Relaxed structures from a DFT study of interstitial N at the metastable form of the Σ5 (310)[001] symmetric tilt grain boundary in θ-CuAl2

They can include metastable forms and reference structures, such as a clean host or a free molecule. Learned potentials proposed many of the starting structures, and made any amorphous part.

A periodic cell (Al112Cu56N), relaxed in r2SCAN with the first 24 atoms held:
169
Lattice="9.5995 0 0 -2.3999 9.4891 0 0 0 26.8257" pbc="T T T"
Al 3.6 2.923 0.104
Al 8.4 2.923 0.104
Al -1.199 8.609 0.603
Al 3.6 8.609 0.603
Al 1.2 2.203 1.254
Al 6 2.203 1.254
Cu 0.021 4.552 1.333
Cu 2.38 4.552 1.333
Cu 4.82 4.552 1.333
Cu 7.179 4.552 1.333
Al 3.6 0.436 1.421
Al 8.4 0.436 1.421
Al 1.2 6.786 1.358
Al 6 6.786 1.358
Al 1.2 6.831 25.486
Al 6 6.831 25.486
Al 1.2 3.562 25.773
Al 6 3.562 25.773
Cu 0.025 1.041 26.032
Cu 2.376 1.041 26.032
Cu 4.824 1.041 26.032
Cu 7.175 1.041 26.032
Al -1.199 5.928 26.422
Al 3.6 5.928 26.422
Al 3.587 2.857 2.866
Al 8.388 2.858 2.867
Al -1.202 6.094 2.886
Al 3.598 6.095 2.887
Cu -0.006 8.312 2.969
Cu 2.395 8.308 2.969
Cu 4.795 8.312 2.964
Cu 7.195 8.308 2.971
Al 1.187 0.966 3.517
Al 5.986 0.965 3.516
Al 1.192 4.264 3.547
Al 5.99 4.266 3.547
Al 1.185 6.713 4.628
Al 5.983 6.718 4.624
Al 3.59 0.32 4.705
Al 8.387 0.32 4.699
Cu -0.021 2.591 5.044
Cu 2.383 2.586 5.045
Cu 4.777 2.591 5.04
Cu 7.183 2.586 5.045
Al -1.218 4.835 5.289
Al 3.58 4.837 5.29
Al -1.215 8.019 5.268
Al 3.584 8.015 5.267
Al 1.175 0.925 6.527
Al 5.967 0.923 6.519
Al 1.181 4.167 6.648
Al 5.969 4.176 6.631
Cu -0.025 6.396 6.893
Cu 2.376 6.397 6.89
Cu 4.776 6.398 6.892
Cu 7.176 6.403 6.878
Al 1.169 8.625 7.116
Al 5.974 8.624 7.112
Al 3.572 2.354 7.257
Al 8.373 2.352 7.252
Al 3.578 4.758 8.487
Al 8.381 4.775 8.463
Al -1.229 7.976 8.469
Al 3.564 7.968 8.462
Cu -0.029 0.69 8.739
Cu 2.374 0.695 8.749
Cu 4.754 0.687 8.732
Cu 7.172 0.683 8.728
Al 5.941 2.946 9.005
Al 1.224 2.965 9.025
Al 1.184 6.104 9.147
Al 5.984 6.113 9.137
Al 8.402 2.305 10.21
Al 1.137 8.518 10.335
Al 5.985 8.54 10.333
Al 3.576 2.194 10.418
Cu -0.024 4.467 10.747
Cu 7.18 4.48 10.698
Al 5.944 0.219 10.85
Cu 4.787 4.432 10.754
Cu 2.401 4.466 10.781
Al -1.249 6.793 10.848
Al 3.603 6.758 10.826
Al 1.16 0.378 10.923
Al 6.02 2.54 11.954
Al 1.187 2.698 12.09
Al 1.149 5.98 12.331
Al 5.993 5.848 12.421
Cu 4.778 8.38 12.599
Cu -0.014 8.48 12.614
Cu 2.34 8.454 12.639
Cu 7.122 8.496 12.619
Al 3.622 3.541 13.007
Al 8.389 3.768 12.955
N 7.231 2.329 13.37
Al 3.558 6.53 13.509
Al -1.236 6.636 13.559
Al 8.202 0.837 14.049
Al 3.582 0.888 14.043
Cu 4.815 4.905 14.737
Al 1.176 7.289 14.676
Al 5.938 7.32 14.68
Al 1.175 2.722 14.772
Al 6.064 2.747 14.838
Cu 2.353 4.931 14.757
Cu -0.013 4.965 14.774
Cu 7.164 5.054 14.844
Al -1.259 9.14 14.798
Al 3.535 8.976 14.92
Al 3.564 3.404 16.324
Al 3.591 6.59 16.305
Al -1.216 6.72 16.312
Cu -0.054 1.215 16.367
Cu 2.366 1.192 16.392
Cu 4.779 1.198 16.383
Al 8.387 3.445 16.391
Cu 7.163 1.17 16.471
Al 1.177 8.538 16.946
Al 1.168 5.245 16.982
Al 5.976 5.238 17.007
Al 5.965 8.526 16.957
Al 1.177 2.778 18.06
Al 5.984 2.78 18.074
Al -1.231 9.194 18.123
Al 3.568 9.163 18.161
Cu -0.02 6.925 18.491
Cu 2.381 6.905 18.479
Cu 4.775 6.901 18.495
Cu 7.182 6.92 18.492
Al 3.575 1.48 18.695
Al 8.384 1.469 18.723
Al 3.58 4.656 18.727
Al 8.384 4.684 18.762
Al 1.192 8.577 19.97
Al 5.988 8.567 19.983
Al 1.189 5.329 20.088
Al 5.979 5.327 20.101
Cu -0.006 3.095 20.325
Cu 2.392 3.098 20.331
Cu 4.791 3.087 20.324
Cu 7.19 3.099 20.339
Al 1.197 0.862 20.549
Al 5.998 0.861 20.565
Al -1.211 7.148 20.707
Al 3.586 7.143 20.704
Al 3.594 1.511 21.895
Al 8.398 1.509 21.894
Al 3.602 4.73 21.914
Al 8.4 4.735 21.915
Cu -0.008 8.795 22.189
Cu 2.403 8.794 22.192
Cu 4.79 8.789 22.199
Cu 7.204 8.8 22.193
Al 1.199 6.546 22.469
Al 6.002 6.549 22.48
Al 1.199 3.388 22.578
Al 5.996 3.388 22.581
Al 1.2 0.956 23.765
Al 6 0.955 23.765
Al -1.197 7.299 23.872
Al 3.6 7.295 23.879
Al 3.603 2.714 24.247
Al 8.402 2.715 24.246
Cu -0.004 5.033 24.173
Cu 2.41 5.03 24.176
Cu 4.795 5.03 24.177
Cu 7.21 5.031 24.178
Al 1.198 9.153 24.347
Al 6 9.153 24.35

A periodic cell (Al112Cu56N), relaxed in r2SCAN with the first 24 atoms held:
169
Lattice="9.5995 0 0 -2.3999 9.4891 0 0 0 26.8257" pbc="T T T"
Al 3.6 2.923 0.104
Al 8.4 2.923 0.104
Al -1.199 8.609 0.603
Al 3.6 8.609 0.603
Al 1.2 2.203 1.254
Al 6 2.203 1.254
Cu 0.021 4.552 1.333
Cu 2.38 4.552 1.333
Cu 4.82 4.552 1.333
Cu 7.179 4.552 1.333
Al 3.6 0.436 1.421
Al 8.4 0.436 1.421
Al 1.2 6.786 1.358
Al 6 6.786 1.358
Al 1.2 6.831 25.486
Al 6 6.831 25.486
Al 1.2 3.562 25.773
Al 6 3.562 25.773
Cu 0.025 1.041 26.032
Cu 2.376 1.041 26.032
Cu 4.824 1.041 26.032
Cu 7.175 1.041 26.032
Al -1.199 5.928 26.422
Al 3.6 5.928 26.422
Al 3.591 2.81 2.871
Al 8.386 2.816 2.862
Al -1.203 6.016 2.931
Al 3.596 6.013 2.941
Cu 0 8.222 2.988
Cu 2.394 8.22 3.002
Cu 4.794 8.233 2.976
Cu 7.196 8.226 2.981
Al 1.201 0.858 3.466
Al 5.975 0.866 3.473
Al 1.191 4.134 3.562
Al 5.985 4.136 3.556
Al 5.981 6.582 4.64
Al 3.585 0.153 4.743
Al 8.385 0.176 4.7
Al 1.188 6.561 4.696
Cu -0.019 2.405 5.03
Cu 7.181 2.416 5.039
Cu 2.383 2.397 5.054
Cu 4.774 2.419 5.06
Al 3.55 4.65 5.31
Al 8.391 4.639 5.297
Al -1.208 7.79 5.301
Al 3.581 7.795 5.312
Al 1.176 0.681 6.537
Al 5.952 0.702 6.524
Al 1.168 3.887 6.686
Al 5.964 3.899 6.69
Cu 4.771 6.105 6.922
Cu 7.148 6.1 6.908
Cu -0.025 6.092 6.991
Cu 2.367 6.111 7.043
Al 1.159 8.324 7.107
Al 5.975 8.358 7.056
Al 8.387 2.038 7.225
Al 3.547 1.977 7.266
Al 3.492 4.347 8.498
Al 8.283 4.395 8.502
Al -1.296 7.601 8.455
Al 3.7 7.691 8.479
Cu -0.07 0.344 8.716
Cu 7.186 0.426 8.679
Cu 2.363 0.279 8.812
Cu 4.719 0.3 8.757
Al 1.117 2.48 9.026
Al 5.859 2.519 9.051
Al 5.857 5.662 9.22
Al 1.077 5.527 9.251
Al -1.513 6.097 10.75
Al 1.171 8.376 10.705
Al -1.398 8.997 10.717
Al 3.627 9.439 10.714
Al 8.353 1.483 10.768
Al 3.522 1.587 10.812
Cu 2.279 3.72 10.784
Cu -0.147 3.804 10.76
Cu 7.062 3.834 10.764
Cu 4.652 3.909 10.765
Al 3.442 6.157 10.767
N 1.554 6.583 10.752
Al 5.759 7.852 11.078
Al 1.051 5.494 12.252
Al 1.084 2.236 12.407
Al 5.886 2.319 12.416
Al 5.876 5.43 12.399
Cu 4.723 0.034 12.735
Cu -0.042 9.486 12.688
Cu 9.509 0.018 12.764
Cu 7.167 0.078 12.796
Al 3.469 4.042 13.004
Al 8.297 4.039 12.993
Al -1.291 7.275 13.095
Al 3.639 7.334 13.165
Al 3.549 1.615 14.273
Al 8.376 1.636 14.309
Al 1.139 7.91 14.342
Al 5.975 7.886 14.406
Cu 2.334 5.641 14.524
Cu -0.047 5.612 14.55
Cu 4.748 5.576 14.645
Cu 7.142 5.596 14.623
Al 1.159 3.343 14.884
Al 5.963 3.345 14.91
Al 1.173 0.146 14.955
Al 5.941 0.146 14.987
Al 3.539 4 16.224
Al 8.369 3.997 16.224
Al -1.228 7.185 16.171
Al 3.564 7.181 16.176
Cu -0.024 1.734 16.519
Cu 2.372 1.729 16.507
Cu 4.768 1.742 16.517
Cu 7.17 1.724 16.523
Al 1.166 5.74 16.801
Al 1.175 8.953 16.806
Al 5.979 8.959 16.834
Al 5.966 5.714 16.858
Al 1.181 0.092 18.119
Al 5.969 0.087 18.123
Al 1.184 3.323 18.071
Al 5.984 3.299 18.099
Cu -0.019 7.305 18.396
Cu 2.38 7.295 18.396
Cu 4.779 7.307 18.406
Cu 7.183 7.3 18.404
Al 3.576 1.857 18.741
Al 8.384 1.854 18.748
Al -1.214 5.038 18.7
Al 3.586 5.037 18.7
Al 1.192 8.899 19.93
Al 5.991 8.903 19.935
Al 1.185 5.685 20.016
Al 5.985 5.676 20.013
Cu -0.007 3.428 20.324
Cu 2.388 3.432 20.324
Cu 4.79 3.422 20.333
Cu 7.19 3.429 20.333
Al 1.195 1.156 20.581
Al 5.998 1.156 20.582
Al -1.213 7.399 20.63
Al 3.586 7.398 20.631
Al 3.594 1.74 21.857
Al 8.394 1.739 21.857
Al -1.201 4.991 21.922
Al 3.599 4.988 21.921
Cu -0.007 8.988 22.155
Cu 2.402 8.991 22.157
Cu 4.792 8.986 22.159
Cu 7.202 8.991 22.156
Al 1.2 6.725 22.491
Al 5.999 6.725 22.492
Al 1.195 3.53 22.569
Al 5.995 3.527 22.574
Al 1.199 1.083 23.761
Al 6.001 1.081 23.763
Al -1.201 7.432 23.867
Al 3.599 7.436 23.872
Cu -0.007 5.12 24.166
Cu 2.408 5.116 24.167
Cu 4.793 5.118 24.168
Cu 7.208 5.116 24.168
Al 3.603 2.8 24.257
Al 8.402 2.801 24.257
Al 1.199 9.184 24.329
Al 6.001 9.184 24.33

A slab (Al112Cu56N), relaxed in r2SCAN with the first 24 atoms held:
169
Lattice="9.5995 0 0 -2.3999 9.4891 0 0 0 39.15" pbc="T T F"
Al 1.202 6.825 18.48
Al 6.001 6.825 18.48
Al 1.202 3.579 18.765
Al 6.001 3.579 18.765
Cu 0.028 1.049 19.015
Cu 2.376 1.049 19.015
Cu 4.827 1.049 19.015
Cu 7.175 1.049 19.015
Al -1.198 5.928 19.406
Al 3.602 5.928 19.406
Al 3.602 2.924 19.927
Al 8.401 2.924 19.927
Al -1.198 8.62 20.423
Al 3.602 8.62 20.423
Al 1.202 2.212 21.069
Al 6.001 2.212 21.069
Al 3.602 0.432 21.234
Al 8.401 0.432 21.234
Cu 0.023 4.559 21.152
Cu 2.381 4.559 21.152
Cu 4.822 4.559 21.152
Cu 7.181 4.559 21.152
Al 1.202 6.794 21.172
Al 6.001 6.794 21.172
Al -1.206 6.896 6.512
Al 3.593 6.897 6.513
Al 1.192 7.232 7.51
Al 5.992 7.232 7.509
Cu 7.193 5.016 7.649
Cu -0.007 5.016 7.654
Cu 2.393 5.016 7.651
Cu 4.793 5.016 7.654
Al 1.193 2.913 8.122
Al 5.993 2.913 8.121
Al -1.191 8.998 8.101
Al 3.61 8.998 8.102
Al 3.594 3.434 9.23
Al 8.393 3.434 9.23
Al -1.206 6.539 9.285
Al 3.594 6.54 9.286
Cu -0.001 1.214 9.484
Cu 2.394 1.218 9.486
Cu 4.799 1.215 9.484
Cu 7.194 1.218 9.485
Al 1.196 8.522 9.842
Al 5.996 8.521 9.84
Al 1.196 5.285 9.906
Al 5.996 5.285 9.905
Al 1.194 2.848 11.063
Al 5.995 2.848 11.062
Al -1.207 9.164 11.143
Al 3.594 9.163 11.143
Cu -0.005 6.918 11.446
Cu 2.396 6.918 11.448
Cu 4.795 6.918 11.446
Cu 7.196 6.918 11.448
Al 3.598 4.651 11.647
Al 8.397 4.651 11.647
Al 3.597 1.509 11.715
Al 8.397 1.508 11.716
Al 1.195 8.574 12.939
Al 5.995 8.572 12.939
Al 1.192 5.341 13.037
Al 5.992 5.342 13.037
Cu -0.004 3.112 13.312
Cu 2.391 3.114 13.309
Cu 4.796 3.112 13.312
Cu 7.191 3.114 13.308
Al 1.195 0.872 13.552
Al 5.995 0.872 13.553
Al -1.2 7.139 13.666
Al 3.6 7.14 13.666
Al 3.59 1.518 14.883
Al 8.39 1.518 14.883
Al 3.596 4.732 14.897
Al 8.396 4.732 14.898
Cu -0.009 8.789 15.168
Cu 2.403 8.788 15.166
Cu 4.791 8.789 15.167
Cu 7.203 8.788 15.165
Al 1.198 6.546 15.45
Al 5.999 6.547 15.448
Al 1.201 3.38 15.56
Al 6.001 3.38 15.56
Al 1.201 0.955 16.745
Al 6 0.956 16.745
Al -1.203 7.306 16.876
Al 3.598 7.305 16.875
Cu -0.006 5.031 17.148
Cu 2.408 5.032 17.148
Cu 4.795 5.031 17.146
Cu 7.207 5.032 17.147
Al 3.604 2.715 17.241
Al 8.404 2.716 17.241
Al 1.201 9.153 17.33
Al 6.001 9.152 17.329
Al 3.602 2.856 22.689
Al 8.397 2.852 22.691
Al -1.196 6.106 22.694
Al 3.605 6.101 22.706
Cu 0 8.326 22.792
Cu 2.404 8.322 22.793
Cu 4.802 8.321 22.805
Cu 7.201 8.32 22.794
Al 1.196 0.986 23.338
Al 6.007 0.989 23.337
Al 1.198 4.264 23.365
Al 5.995 4.259 23.369
Al 1.203 6.732 24.435
Al 5.992 6.723 24.448
Al 3.609 0.335 24.538
Al 8.402 0.33 24.557
Cu -0.003 2.596 24.873
Cu 2.403 2.592 24.874
Cu 4.799 2.596 24.882
Cu 7.199 2.591 24.895
Al -1.216 4.851 25.095
Al 3.603 4.853 25.11
Al -1.207 8.07 25.09
Al 3.598 8.057 25.108
Al 6.011 0.944 26.424
Al 1.189 0.954 26.417
Al 1.198 4.206 26.439
Al 5.988 4.174 26.502
Cu 2.404 6.44 26.706
Cu 4.791 6.428 26.725
Cu 7.183 6.438 26.682
Cu -0.008 6.456 26.654
Al 1.216 8.682 26.979
Al 5.978 8.681 26.996
Al 3.602 2.32 27.101
Al 8.399 2.322 27.114
Al 8.368 4.785 28.189
Al -1.207 8.04 28.229
Al 3.575 4.75 28.268
Al 3.612 7.949 28.409
Cu 4.816 0.685 28.642
Cu -0.001 0.722 28.694
Cu 2.379 0.732 28.665
Cu 7.212 0.717 28.723
Al 1.183 2.978 28.804
Al 6.011 2.931 28.915
Al 1.205 6.125 28.885
Al 5.956 6.057 28.96
Al 6.017 8.485 30.147
Al 1.143 8.553 30.128
Al 3.605 2.201 30.219
Cu -0.046 4.6 30.344
Al 8.488 2.301 30.352
Cu 2.344 4.395 30.53
Cu 4.751 4.406 30.549
Cu 7.2 4.473 30.528
Al -1.259 6.801 30.528
Al 3.603 6.627 30.791
Al 5.99 0.361 30.946
Al 1.087 0.445 31.096
N -0.065 1.758 31.913
Al 1.2 6.112 31.914
Al 5.88 5.92 32.126
Al 6.088 2.891 32.164
Cu 4.802 8.138 32.345
Cu -0.053 8.157 32.347
Cu 2.388 8.168 32.307
Al 0.768 3.374 32.361
Cu 7.173 7.978 32.412
Al 3.642 0.774 32.582
Al 3.462 3.427 32.635
Al 8.172 0.801 32.775
Al -1.201 5.347 32.798

A slab (Al112Cu56N), relaxed in r2SCAN with the first 24 atoms held:
169
Lattice="9.5995 0 0 -2.3999 9.4891 0 0 0 39.15" pbc="T T F"
Al 1.202 6.825 18.48
Al 6.001 6.825 18.48
Al 1.202 3.579 18.765
Al 6.001 3.579 18.765
Cu 0.028 1.049 19.015
Cu 2.376 1.049 19.015
Cu 4.827 1.049 19.015
Cu 7.175 1.049 19.015
Al -1.198 5.928 19.406
Al 3.602 5.928 19.406
Al 3.602 2.924 19.927
Al 8.401 2.924 19.927
Al -1.198 8.62 20.423
Al 3.602 8.62 20.423
Al 1.202 2.212 21.069
Al 6.001 2.212 21.069
Al 3.602 0.432 21.234
Al 8.401 0.432 21.234
Cu 0.023 4.559 21.152
Cu 2.381 4.559 21.152
Cu 4.822 4.559 21.152
Cu 7.181 4.559 21.152
Al 1.202 6.794 21.172
Al 6.001 6.794 21.172
Al -1.216 6.896 6.513
Al 3.583 6.895 6.512
Al 1.184 7.231 7.51
Al 5.983 7.231 7.511
Cu -0.015 5.014 7.653
Cu 2.385 5.015 7.651
Cu 4.785 5.014 7.654
Cu 7.185 5.016 7.651
Al 1.185 2.911 8.121
Al 5.985 2.912 8.123
Al -1.202 8.997 8.101
Al 3.596 8.996 8.101
Al 3.585 3.433 9.231
Al 8.386 3.433 9.231
Al -1.213 6.539 9.286
Al 3.586 6.537 9.286
Cu -0.008 1.214 9.484
Cu 2.387 1.217 9.486
Cu 4.792 1.214 9.485
Cu 7.186 1.216 9.485
Al 1.19 8.521 9.841
Al 5.989 8.521 9.841
Al 1.189 5.283 9.906
Al 5.989 5.283 9.906
Al 1.188 2.847 11.063
Al 5.988 2.846 11.063
Al -1.213 9.163 11.144
Al 3.586 9.162 11.143
Cu -0.011 6.918 11.446
Cu 2.39 6.916 11.449
Cu 4.789 6.917 11.446
Cu 7.19 6.917 11.448
Al 3.592 4.649 11.648
Al 8.393 4.65 11.648
Al 3.591 1.507 11.716
Al 8.391 1.508 11.715
Al 1.192 8.572 12.939
Al 5.992 8.573 12.939
Al 1.188 5.341 13.038
Al 5.988 5.34 13.036
Cu -0.007 3.111 13.311
Cu 2.387 3.113 13.31
Cu 4.792 3.111 13.311
Cu 7.187 3.112 13.31
Al 1.193 0.871 13.553
Al 5.993 0.87 13.551
Al -1.205 7.139 13.666
Al 3.595 7.139 13.667
Al 3.588 1.517 14.884
Al 8.388 1.517 14.884
Al 3.594 4.731 14.898
Al 8.394 4.732 14.897
Cu -0.011 8.788 15.168
Cu 2.402 8.789 15.166
Cu 4.79 8.787 15.167
Cu 7.201 8.788 15.166
Al 1.2 6.547 15.45
Al 5.999 6.545 15.448
Al 1.197 3.379 15.561
Al 5.998 3.38 15.56
Al 1.199 0.954 16.746
Al 5.999 0.956 16.744
Al -1.203 7.303 16.874
Al 3.597 7.306 16.876
Cu -0.005 5.031 17.145
Cu 4.794 5.032 17.146
Cu 7.207 5.031 17.149
Al 3.606 2.716 17.241
Al 8.403 2.716 17.242
Cu 2.408 5.031 17.151
Al 1.201 9.152 17.33
Al 5.999 9.152 17.33
Al 3.608 2.853 22.691
Al 8.401 2.854 22.688
Al -1.196 6.1 22.706
Al 3.602 6.107 22.696
Cu 0.001 8.319 22.8
Cu 2.402 8.327 22.789
Cu 4.801 8.322 22.791
Cu 7.202 8.319 22.807
Al 1.199 0.986 23.332
Al 5.998 0.989 23.343
Al 1.198 4.257 23.364
Al 6.002 4.262 23.368
Al 1.207 6.722 24.428
Al 8.398 0.331 24.543
Al 6.012 6.727 24.453
Al 3.597 0.334 24.551
Cu -0.003 2.585 24.878
Cu 2.405 2.592 24.874
Cu 4.802 2.6 24.893
Cu 7.203 2.597 24.883
Al -1.204 4.847 25.105
Al 3.61 4.856 25.097
Al -1.194 8.052 25.112
Al 3.608 8.07 25.084
Al 1.219 0.945 26.423
Al 5.995 0.955 26.421
Al 1.208 4.199 26.437
Al 6.011 4.18 26.501
Cu 0.002 6.425 26.695
Cu 4.817 6.445 26.693
Cu 7.214 6.421 26.726
Cu 2.408 6.462 26.652
Al 1.168 8.686 26.994
Al 6.037 8.674 26.975
Al 3.595 2.33 27.109
Al 8.417 2.311 27.105
Al 3.646 4.785 28.191
Al 3.595 8.058 28.219
Al -1.165 4.742 28.275
Al -1.194 7.94 28.397
Cu 7.212 0.7 28.629
Cu 0.035 0.689 28.686
Cu 2.397 0.706 28.701
Cu 4.792 0.763 28.702
Al 1.225 2.969 28.805
Al 6.011 2.95 28.92
Al 1.201 6.131 28.884
Al 6.051 6.019 28.956
Al 1.216 8.522 30.133
Al 6.033 8.481 30.114
Al 8.41 2.196 30.217
Al 3.521 2.317 30.328
Cu 2.472 4.613 30.339
Cu 0.075 4.388 30.524
Al 3.667 6.799 30.505
Cu 7.264 4.403 30.588
Cu 4.821 4.454 30.588
Al -1.18 6.634 30.776
Al 6.043 0.265 30.901
Al 1.283 0.545 31.109
N 2.515 1.796 31.916
Al 1.187 6.077 31.917
Al 6.02 2.784 32.117
Al 6.12 6.012 32.054
Cu 0.042 8.161 32.337
Cu 7.24 8.225 32.307
Al 1.712 3.417 32.393
Cu 4.825 8.035 32.382
Cu 2.44 8.078 32.381
Al 8.276 0.755 32.575
Al 8.61 3.402 32.641
Al 3.9 0.816 32.734
Al 3.598 5.489 32.835

A slab (Al112Cu56N), relaxed in r2SCAN with the first 24 atoms held:
169
Lattice="9.5995 0 0 -2.3999 9.4891 0 0 0 39.15" pbc="T T F"
Al 1.202 6.825 18.48
Al 6.001 6.825 18.48
Al 1.202 3.579 18.765
Al 6.001 3.579 18.765
Cu 0.028 1.049 19.015
Cu 2.376 1.049 19.015
Cu 4.827 1.049 19.015
Cu 7.175 1.049 19.015
Al -1.198 5.928 19.406
Al 3.602 5.928 19.406
Al 3.602 2.924 19.927
Al 8.401 2.924 19.927
Al -1.198 8.62 20.423
Al 3.602 8.62 20.423
Al 1.202 2.212 21.069
Al 6.001 2.212 21.069
Al 3.602 0.432 21.234
Al 8.401 0.432 21.234
Cu 0.023 4.559 21.152
Cu 2.381 4.559 21.152
Cu 4.822 4.559 21.152
Cu 7.181 4.559 21.152
Al 1.202 6.794 21.172
Al 6.001 6.794 21.172
Al -1.212 6.895 6.513
Al 3.588 6.894 6.513
Al 1.188 7.229 7.512
Al 5.987 7.23 7.51
Cu -0.011 5.013 7.655
Cu 2.389 5.014 7.652
Cu 4.789 5.014 7.654
Cu 7.189 5.014 7.652
Al 1.189 2.911 8.124
Al 5.989 2.911 8.121
Al -1.2 8.996 8.103
Al 3.601 8.996 8.101
Al 3.59 3.432 9.231
Al 8.388 3.432 9.232
Al -1.21 6.537 9.286
Al 3.589 6.537 9.286
Cu -0.005 1.214 9.486
Cu 2.389 1.216 9.487
Cu 4.795 1.213 9.483
Cu 7.189 1.216 9.486
Al 1.192 8.521 9.841
Al 5.992 8.521 9.841
Al 1.192 5.283 9.908
Al 5.992 5.283 9.906
Al 1.191 2.846 11.064
Al 5.99 2.846 11.063
Al -1.21 9.163 11.145
Al 3.589 9.162 11.142
Cu -0.008 6.918 11.446
Cu 2.393 6.917 11.449
Cu 4.792 6.918 11.446
Cu 7.192 6.917 11.449
Al 3.595 4.65 11.648
Al 8.394 4.65 11.649
Al 3.594 1.508 11.716
Al 8.393 1.509 11.716
Al 1.193 8.573 12.939
Al 5.993 8.573 12.939
Al 1.189 5.342 13.038
Al 5.989 5.341 13.038
Cu -0.006 3.112 13.313
Cu 2.388 3.114 13.311
Cu 4.794 3.112 13.313
Cu 7.188 3.113 13.309
Al 1.194 0.872 13.553
Al 5.994 0.871 13.551
Al -1.202 7.141 13.666
Al 3.597 7.141 13.666
Al 3.589 1.518 14.886
Al 8.389 1.517 14.883
Al 3.595 4.734 14.898
Al 8.393 4.733 14.897
Cu -0.01 8.789 15.168
Cu 2.402 8.789 15.166
Cu 4.79 8.788 15.167
Cu 7.203 8.789 15.166
Al 1.198 6.548 15.45
Al 5.999 6.547 15.45
Al 1.198 3.38 15.562
Al 5.999 3.381 15.561
Al 1.2 0.955 16.746
Al 6 0.955 16.745
Al -1.203 7.309 16.88
Al 3.597 7.305 16.873
Cu -0.006 5.032 17.146
Cu 2.407 5.033 17.148
Cu 4.795 5.032 17.146
Cu 7.207 5.032 17.148
Al 3.603 2.718 17.243
Al 8.404 2.717 17.24
Al 1.201 9.153 17.33
Al 6.001 9.153 17.329
Al 3.602 2.858 22.685
Al 8.4 2.852 22.689
Al -1.197 6.1 22.7
Al 3.603 6.091 22.718
Cu -0.001 8.318 22.79
Cu 2.405 8.316 22.793
Cu 4.802 8.312 22.806
Cu 7.198 8.31 22.81
Al 1.19 0.983 23.331
Al 6.004 0.983 23.333
Al 1.198 4.259 23.363
Al 6 4.274 23.37
Al 1.211 6.724 24.441
Al 3.6 0.349 24.508
Al 6.002 6.724 24.487
Al 8.398 0.325 24.556
Cu -0.003 2.587 24.875
Cu 2.401 2.603 24.871
Cu 4.802 2.607 24.873
Cu 7.196 2.59 24.878
Al -1.22 4.841 25.099
Al 3.589 4.862 25.14
Al -1.198 8.043 25.108
Al 3.597 8.044 25.112
Al 1.216 0.94 26.398
Al 6 0.947 26.41
Al 1.184 4.18 26.478
Al 5.997 4.174 26.502
Cu -0.006 6.406 26.651
Cu 4.799 6.436 26.731
Cu 2.383 6.453 26.746
Cu 7.212 6.423 26.768
Al 1.228 8.707 26.9
Al 5.994 8.658 26.996
Al 8.413 2.271 27.087
Al 3.617 2.358 27.089
Al 8.373 4.662 28.234
Al 3.611 4.785 28.257
Al -1.137 7.982 28.335
Al 3.604 7.957 28.404
Cu 4.799 0.689 28.643
Cu 2.411 0.781 28.62
Cu 0.035 0.664 28.662
Cu 7.195 0.697 28.654
Al 6.009 2.931 28.924
Al 1.182 2.956 28.873
Al 1.15 6.023 28.935
Al 5.99 6.133 28.982
N 0.02 7.336 29.679
Al 3.597 2.29 30.236
Al 5.995 8.587 30.182
Al 8.393 2.205 30.253
Al 1.206 8.681 30.259
Cu 2.396 4.516 30.468
Cu 4.803 4.508 30.5
Cu 7.243 4.514 30.525
Cu 0.023 4.37 30.603
Al 3.57 6.729 30.834
Al 6.026 0.447 30.968
Al 1.198 0.455 30.997
Al -0.99 6.607 31.103
Al 6.017 6.129 31.972
Al 5.919 2.915 32.124
Al 1.272 2.827 32.164
Al 1.382 5.878 32.392
Cu 7.244 8.223 32.36
Cu 2.412 8.256 32.403
Cu 4.834 8.255 32.394
Cu 0.065 8.285 32.572
Al 8.453 0.901 32.663
Al 3.638 1.039 32.664
Al 8.394 3.634 32.693
Al 3.571 4.016 32.714
